Relaxed point defects in SbSiTe3 (R-3)

Each is one defect in a periodic cell, named by the atoms that it adds and removes. Nearby atoms may have rearranged, and its site needn't be the most stable one. Unless it was free, the lattice is the bulk crystal's, which may come from another functional.

One Sb vacancy (Sb9Si10Te30, charge -1), relaxed in r2SCAN+rVV10:
49
Lattice="0 -8.3189 -7.214 10.8065 -6.2392 0 -3.6022 -10.3986 7.214" pbc="T T T"
Te 1.225 -10.458 -5.611
Te 4.914 -12.555 -5.541
Te 8.649 -14.633 -5.322
Si 3.601 -10.504 -4.806
Si 7.264 -16.599 -4.663
Sb 3.366 -6.343 -3.679
Sb 3.67 -14.507 -3.61
Sb 7.44 -12.604 -3.55
Sb 0.015 -12.294 -3.564
Sb 7.14 -8.353 -3.605
Si 3.59 -10.31 -2.494
Si -0.035 -4.157 -2.445
Si 7.253 -16.699 -2.344
Te 2.159 -8.337 -1.904
Te 5.953 -6.242 -1.706
Te 2.415 -4.17 -1.729
Te 5.952 -18.747 -1.609
Te 2.382 -16.65 -1.601
Te 6.072 -14.578 -1.585
Te -1.169 -14.547 -1.591
Te 9.702 -12.471 -1.596
Te 2.425 -12.388 -1.647
Te 5.986 -10.352 -1.643
Te 9.604 -8.285 -1.65
Te -1.194 -10.455 -1.501
Te 1.208 -14.502 1.526
Te 1.165 -18.804 1.606
Te -2.499 -16.676 1.614
Te 4.764 -16.609 1.594
Te 8.429 -14.513 1.63
Te -2.462 -12.481 1.607
Te 1.235 -10.325 1.598
Te 4.797 -20.857 1.655
Te 4.84 -12.453 1.672
Te 8.42 -10.357 1.678
Te 4.853 -8.306 1.722
Te 1.223 -6.184 1.671
Si 7.214 -20.827 2.442
Si 3.585 -14.521 2.395
Si 0.034 -8.261 2.452
Sb 0.008 -12.501 3.484
Sb 7.164 -16.635 3.575
Sb 3.589 -10.365 3.643
Sb 7.245 -12.468 3.657
Si 3.552 -14.594 4.711
Si -0.017 -8.311 4.778
Te 2.353 -12.517 5.532
Te -1.221 -10.397 5.531
Te 5.958 -14.572 5.562

One Sb vacancy (Sb9Si10Te30, charge -3), relaxed in r2SCAN+rVV10:
49
Lattice="0 -8.3189 -7.214 10.8065 -6.2392 0 -3.6022 -10.3986 7.214" pbc="T T T"
Te 8.455 -14.628 -5.531
Te 4.849 -12.514 -5.544
Te 1.197 -10.319 -5.541
Si 3.572 -10.458 -4.785
Si 7.214 -16.599 -4.692
Sb 3.376 -6.362 -3.699
Sb 3.621 -14.482 -3.634
Sb 7.431 -12.618 -3.587
Sb 0.013 -12.211 -3.591
Sb 7.165 -8.365 -3.588
Si 3.649 -10.308 -2.482
Si -0.039 -4.195 -2.464
Si 7.271 -16.655 -2.386
Te 2.434 -12.376 -1.674
Te 6.049 -10.417 -1.654
Te 2.378 -8.316 -1.722
Te 9.627 -8.307 -1.666
Te 5.933 -6.25 -1.724
Te 2.39 -4.186 -1.701
Te 5.994 -18.71 -1.633
Te 2.386 -16.643 -1.615
Te 6.069 -14.559 -1.62
Te -1.155 -14.543 -1.61
Te 9.696 -12.5 -1.623
Te -1.175 -10.365 -1.578
Te 1.214 -14.522 1.55
Te 4.806 -20.831 1.633
Te 1.172 -18.782 1.617
Te -2.553 -16.726 1.649
Te 4.765 -16.617 1.61
Te 8.44 -14.514 1.642
Te -2.437 -12.508 1.65
Te 1.204 -10.352 1.624
Te 1.206 -6.198 1.638
Te 4.822 -12.484 1.684
Te 8.391 -10.356 1.678
Te 4.804 -8.336 1.722
Si 7.216 -20.857 2.441
Si 3.582 -14.544 2.436
Si 0.041 -8.265 2.449
Sb 7.181 -16.648 3.593
Sb 0.007 -12.547 3.554
Sb 3.592 -10.373 3.627
Sb 7.28 -12.455 3.661
Si 3.571 -14.611 4.74
Si -0.007 -8.296 4.757
Te -1.192 -10.388 5.529
Te 5.971 -14.587 5.586
Te 2.385 -12.541 5.579
